Relaxed structures from a DFT study of Al(Me-amd)Cl adsorbed on Al/Ni-terminated NiAl(110)

They can include metastable forms and reference structures, such as a clean host or a free molecule. Learned potentials proposed many of the starting structures, and made any amorphous part.

A slab (Al33C4ClH9N2Ni32), relaxed in rev-vdW-DF2 with the first 32 atoms held:
81
Lattice="9.9787 0 0 -3.3262 9.408 0 0 0 25" pbc="T T F"
Ni 0 0 6
Al 2.495 0 6
Ni 4.989 0 6
Al 7.484 0 6
Al -0.832 2.352 6
Ni 1.663 2.352 6
Al 4.158 2.352 6
Ni 6.652 2.352 6
Ni -1.663 4.704 6
Al 0.832 4.704 6
Ni 3.326 4.704 6
Al 5.821 4.704 6
Al -2.495 7.056 6
Ni 0 7.056 6
Al 2.495 7.056 6
Ni 4.989 7.056 6
Al 0.832 1.176 8.037
Ni 3.326 1.176 8.037
Al 5.821 1.176 8.037
Ni 8.316 1.176 8.037
Ni 0 3.528 8.037
Al 2.495 3.528 8.037
Ni 4.989 3.528 8.037
Al 7.484 3.528 8.037
Al -0.832 5.88 8.037
Ni 1.663 5.88 8.037
Al 4.158 5.88 8.037
Ni 6.653 5.88 8.037
Ni -1.663 8.232 8.037
Al 0.832 8.232 8.037
Ni 3.326 8.232 8.037
Al 5.821 8.232 8.037
Ni -0.004 0.01 10.026
Al 4.177 2.335 10.043
Ni 6.667 2.349 10.027
Ni 1.656 2.36 10.035
Al 0.833 4.7 10.029
Ni 3.327 4.698 10.031
Al 5.826 4.695 10.033
Ni 4.991 7.049 10.029
Al 7.48 7.059 10.045
Al -0.829 9.406 10.032
Al -0.823 2.356 10.076
Ni -1.635 4.72 10.062
Ni 0.018 7.048 10.149
Al 2.506 7.056 10.053
Ni 1.651 9.372 10.063
Al 4.161 9.404 10.056
Ni 6.614 5.862 11.947
Ni -1.678 8.277 11.925
Ni 3.348 1.121 11.95
Ni 8.32 1.157 11.988
Ni 5.039 3.515 11.964
Ni 0.072 3.585 12.037
Ni 1.717 5.807 11.96
Ni 3.338 8.218 11.974
Al 5.838 1.158 12.125
Al 2.584 3.456 12.102
Al 7.52 3.515 12.124
Al 0.838 1.191 12.166
Al 4.161 5.864 12.178
Al 5.826 8.224 12.159
Al -0.932 5.938 12.263
Al 0.852 8.143 12.423
Al 0.916 4.864 13.947
N -0.649 6.037 14.445
N 0.529 8.059 14.414
H 5.381 0.054 14.672
H 8.249 4.251 14.697
C -0.29 7.241 15.038
H 3.777 0.658 15.15
H 7.313 5.705 15.097
C -1.669 5.242 15.171
C 1.11 9.182 15.162
Cl 1.682 4.295 15.879
H -1.391 5.087 16.223
H 1.347 8.903 16.198
H -1.953 7.397 16.371
C -0.869 7.578 16.381
H -0.704 8.626 16.644
H -0.438 6.94 17.17

A slab (Al33C4ClH9N2Ni32), relaxed in rev-vdW-DF2 with the first 32 atoms held:
81
Lattice="9.9787 0 0 -3.3262 9.408 0 0 0 25" pbc="T T F"
Ni 0 0 6
Al 2.495 0 6
Ni 4.989 0 6
Al 7.484 0 6
Al -0.832 2.352 6
Ni 1.663 2.352 6
Al 4.158 2.352 6
Ni 6.652 2.352 6
Ni -1.663 4.704 6
Al 0.832 4.704 6
Ni 3.326 4.704 6
Al 5.821 4.704 6
Al -2.495 7.056 6
Ni 0 7.056 6
Al 2.495 7.056 6
Ni 4.989 7.056 6
Al 0.832 1.176 8.037
Ni 3.326 1.176 8.037
Al 5.821 1.176 8.037
Ni 8.316 1.176 8.037
Ni 0 3.528 8.037
Al 2.495 3.528 8.037
Ni 4.989 3.528 8.037
Al 7.484 3.528 8.037
Al -0.832 5.88 8.037
Ni 1.663 5.88 8.037
Al 4.158 5.88 8.037
Ni 6.653 5.88 8.037
Ni -1.663 8.232 8.037
Al 0.832 8.232 8.037
Ni 3.326 8.232 8.037
Al 5.821 8.232 8.037
Al 2.509 0.006 10.037
Ni 4.995 -0.001 10.037
Ni 6.65 2.343 10.033
Al 0.832 4.705 10.045
Ni 3.325 4.701 10.025
Ni 8.314 4.703 10.029
Ni -0.006 7.068 10.044
Ni 4.994 7.051 10.027
Al 4.167 9.405 10.046
Ni 0.04 0.016 10.071
Ni 1.649 2.326 10.063
Al 4.157 2.349 10.068
Al 9.142 2.351 10.06
Al 5.82 4.696 10.062
Al 2.502 7.053 10.056
Al 7.484 7.051 10.055
Ni 3.308 1.14 11.988
Ni 8.3 1.171 11.969
Ni -0.005 3.546 11.966
Ni 4.993 3.526 11.994
Ni 1.669 5.865 11.97
Ni 6.65 5.87 11.982
Ni 3.347 8.235 11.98
Ni -1.608 8.251 11.989
Al 2.505 3.523 12.117
Al 5.839 8.232 12.107
Al 5.813 1.174 12.168
Al 7.485 3.525 12.161
Al -0.831 5.885 12.158
Al 4.16 5.876 12.156
Al 0.872 8.21 12.156
Al 0.785 1.218 12.365
Al -1.345 8.805 14.228
N 0.981 1.079 14.594
H 2.292 2.701 14.776
H 8.296 1.641 15.026
H 0.583 3.144 15.013
H 6.273 6.506 14.962
C -0.022 0.342 15.214
C 1.338 2.365 15.208
N 6.921 8.473 15.163
H 4.997 7.62 15.512
C 6.068 7.383 15.596
Cl 0.231 8.478 15.663
C 8.742 0.979 15.789
H 7.997 0.241 16.108
H 1.484 2.251 16.295
H 6.301 7.117 16.639
H 9.016 1.604 16.653

A slab (Al33C4ClH9N2Ni32), relaxed in rev-vdW-DF2 with the first 32 atoms held:
81
Lattice="9.9787 0 0 -3.3262 9.408 0 0 0 25" pbc="T T F"
Ni 0 0 6
Al 2.495 0 6
Ni 4.989 0 6
Al 7.484 0 6
Al -0.832 2.352 6
Ni 1.663 2.352 6
Al 4.158 2.352 6
Ni 6.652 2.352 6
Ni -1.663 4.704 6
Al 0.832 4.704 6
Ni 3.326 4.704 6
Al 5.821 4.704 6
Al -2.495 7.056 6
Ni 0 7.056 6
Al 2.495 7.056 6
Ni 4.989 7.056 6
Al 0.832 1.176 8.037
Ni 3.326 1.176 8.037
Al 5.821 1.176 8.037
Ni 8.316 1.176 8.037
Ni 0 3.528 8.037
Al 2.495 3.528 8.037
Ni 4.989 3.528 8.037
Al 7.484 3.528 8.037
Al -0.832 5.88 8.037
Ni 1.663 5.88 8.037
Al 4.158 5.88 8.037
Ni 6.653 5.88 8.037
Ni -1.663 8.232 8.037
Al 0.832 8.232 8.037
Ni 3.326 8.232 8.037
Al 5.821 8.232 8.037
Ni 6.651 2.349 10.025
Ni 1.661 2.35 10.029
Al 4.158 2.352 10.046
Ni -1.659 4.699 10.027
Ni 3.319 4.716 10.045
Al -2.486 7.052 10.046
Al 2.509 7.062 10.038
Ni 4.995 7.055 10.037
Ni 6.651 9.399 10.032
Al 9.146 2.344 10.061
Al 0.831 4.697 10.053
Al 5.826 4.701 10.056
Ni 0.04 7.072 10.071
Al -0.836 9.407 10.059
Ni 1.65 9.383 10.062
Al 4.157 9.406 10.067
Ni 3.322 1.191 11.968
Ni 8.319 1.173 11.994
Ni -0.003 3.517 11.981
Ni 4.995 3.514 11.971
Ni 1.715 5.892 11.987
Ni 6.671 5.882 11.981
Ni -1.678 8.226 11.968
Ni 3.311 8.201 11.986
Al 5.83 1.172 12.119
Al -0.816 5.879 12.104
Al 0.833 1.172 12.16
Al 2.496 3.53 12.158
Al 7.486 3.524 12.155
Al 4.194 5.861 12.159
Al 5.814 8.23 12.168
Al 0.788 8.268 12.364
Al 1.924 6.401 14.236
N 0.966 8.111 14.597
H 5.637 0.296 14.785
H 3.937 0.774 15.018
H -0.448 4.14 15.019
H -1.688 8.738 15.009
N 0.196 6.114 15.153
C -0.06 7.399 15.205
C 1.349 9.387 15.214
H -1.755 5.288 15.398
C -0.696 5.052 15.582
Cl 3.482 6.035 15.681
C -1.265 8.062 15.772
H -2.029 7.34 16.079
H 1.49 9.268 16.301
H -0.984 8.676 16.642
H -0.552 4.849 16.655

A slab (Al33C4ClH9N2Ni32), relaxed in rev-vdW-DF2 with the first 32 atoms held:
81
Lattice="9.9787 0 0 -3.3262 9.408 0 0 0 25" pbc="T T F"
Ni 0 0 6
Al 2.495 0 6
Ni 4.989 0 6
Al 7.484 0 6
Al -0.832 2.352 6
Ni 1.663 2.352 6
Al 4.158 2.352 6
Ni 6.652 2.352 6
Ni -1.663 4.704 6
Al 0.832 4.704 6
Ni 3.326 4.704 6
Al 5.821 4.704 6
Al -2.495 7.056 6
Ni 0 7.056 6
Al 2.495 7.056 6
Ni 4.989 7.056 6
Al 0.832 1.176 8.037
Ni 3.326 1.176 8.037
Al 5.821 1.176 8.037
Ni 8.316 1.176 8.037
Ni 0 3.528 8.037
Al 2.495 3.528 8.037
Ni 4.989 3.528 8.037
Al 7.484 3.528 8.037
Al -0.832 5.88 8.037
Ni 1.663 5.88 8.037
Al 4.158 5.88 8.037
Ni 6.653 5.88 8.037
Ni -1.663 8.232 8.037
Al 0.832 8.232 8.037
Ni 3.326 8.232 8.037
Al 5.821 8.232 8.037
Ni -0.005 0.012 10.043
Al 4.167 2.348 10.045
Al -0.817 2.358 10.035
Ni 1.669 2.35 10.037
Ni 3.324 4.694 10.033
Al -2.494 7.056 10.045
Ni 0 7.052 10.026
Ni 4.988 7.055 10.029
Ni 1.669 9.403 10.027
Ni 6.693 2.368 10.071
Al 0.83 4.7 10.069
Al 5.816 4.703 10.06
Ni 8.302 4.677 10.063
Al 2.495 7.048 10.062
Al -0.824 9.404 10.056
Al 4.159 9.403 10.056
Ni 3.349 1.178 11.98
Ni 8.375 1.197 11.989
Ni -0.021 3.488 11.991
Ni 4.972 3.521 11.969
Ni 1.667 5.877 11.995
Ni 6.647 5.898 11.966
Ni -1.656 8.215 11.97
Ni 3.324 8.221 11.982
Al 5.84 1.174 12.106
Al -0.821 5.873 12.118
Al 0.875 1.151 12.155
Al 2.486 3.525 12.168
Al 4.16 5.876 12.161
Al 0.834 8.227 12.156
Al 5.822 8.237 12.157
Al 7.434 3.57 12.364
Al 8.667 1.777 14.222
N 7.628 3.434 14.595
H -1.076 5.085 14.786
H 4.924 3.886 14.993
H 7.183 5.491 15.007
H 3.045 8.826 14.956
N 6.965 1.402 15.16
C 6.643 2.671 15.211
C 7.952 4.728 15.21
H 5.061 0.5 15.486
C 6.136 0.291 15.585
Cl 0.275 1.476 15.652
C 5.406 3.274 15.776
H 4.698 2.518 16.131
H 8.093 4.617 16.298
H 6.361 0.035 16.633
H 5.66 3.946 16.612

A slab (Al33C4ClH9N2Ni32), relaxed in rev-vdW-DF2 with the first 32 atoms held:
81
Lattice="9.9787 0 0 -3.3262 9.408 0 0 0 25" pbc="T T F"
Ni 0 0 6
Al 2.495 0 6
Ni 4.989 0 6
Al 7.484 0 6
Al -0.832 2.352 6
Ni 1.663 2.352 6
Al 4.158 2.352 6
Ni 6.652 2.352 6
Ni -1.663 4.704 6
Al 0.832 4.704 6
Ni 3.326 4.704 6
Al 5.821 4.704 6
Al -2.495 7.056 6
Ni 0 7.056 6
Al 2.495 7.056 6
Ni 4.989 7.056 6
Al 0.832 1.176 8.037
Ni 3.326 1.176 8.037
Al 5.821 1.176 8.037
Ni 8.316 1.176 8.037
Ni 0 3.528 8.037
Al 2.495 3.528 8.037
Ni 4.989 3.528 8.037
Al 7.484 3.528 8.037
Al -0.832 5.88 8.037
Ni 1.663 5.88 8.037
Al 4.158 5.88 8.037
Ni 6.653 5.88 8.037
Ni -1.663 8.232 8.037
Al 0.832 8.232 8.037
Ni 3.326 8.232 8.037
Al 5.821 8.232 8.037
Ni 0.002 -0.001 10.028
Al -0.832 2.354 10.042
Ni 1.675 2.355 10.037
Al 4.158 2.366 10.031
Ni 3.323 4.705 10.04
Ni 8.309 4.702 10.027
Ni 4.983 7.047 10.032
Ni -0.006 7.062 10.026
Al 2.488 7.063 10.043
Al 2.492 0.003 10.063
Ni 4.995 0.044 10.072
Ni 6.631 2.327 10.064
Al 0.821 4.712 10.056
Al 5.816 4.697 10.075
Al 7.477 7.053 10.062
Al 4.161 9.4 10.06
Ni 8.344 1.178 11.96
Ni 3.34 1.254 11.994
Ni -0.025 3.528 11.969
Ni 4.944 3.474 12.005
Ni 1.658 5.907 11.977
Ni 6.649 5.883 11.995
Ni -1.672 8.228 11.984
Ni 3.327 8.204 11.969
Al 7.467 3.536 12.117
Al 2.443 3.567 12.146
Al 0.822 8.251 12.106
Al 0.843 1.18 12.154
Al -0.837 5.883 12.158
Al 4.161 5.865 12.167
Al 5.818 8.232 12.161
Al 5.896 1.129 12.363
Al 3.884 1.913 14.193
N 5.735 1.286 14.581
H 7.042 2.913 14.779
H -1.119 8.432 14.823
H 7.839 1.336 14.987
H 3.508 8.205 15.009
N 3.912 0.174 15.151
C 5.22 0.153 15.204
C 6.917 1.903 15.197
Cl 3.169 3.357 15.628
C -0.317 8.533 15.574
H 0.177 7.556 15.678
C 2.774 8.508 15.777
H 2.215 7.625 16.105
H 6.779 2.007 16.286
H -0.779 8.811 16.535
H 3.337 8.91 16.634
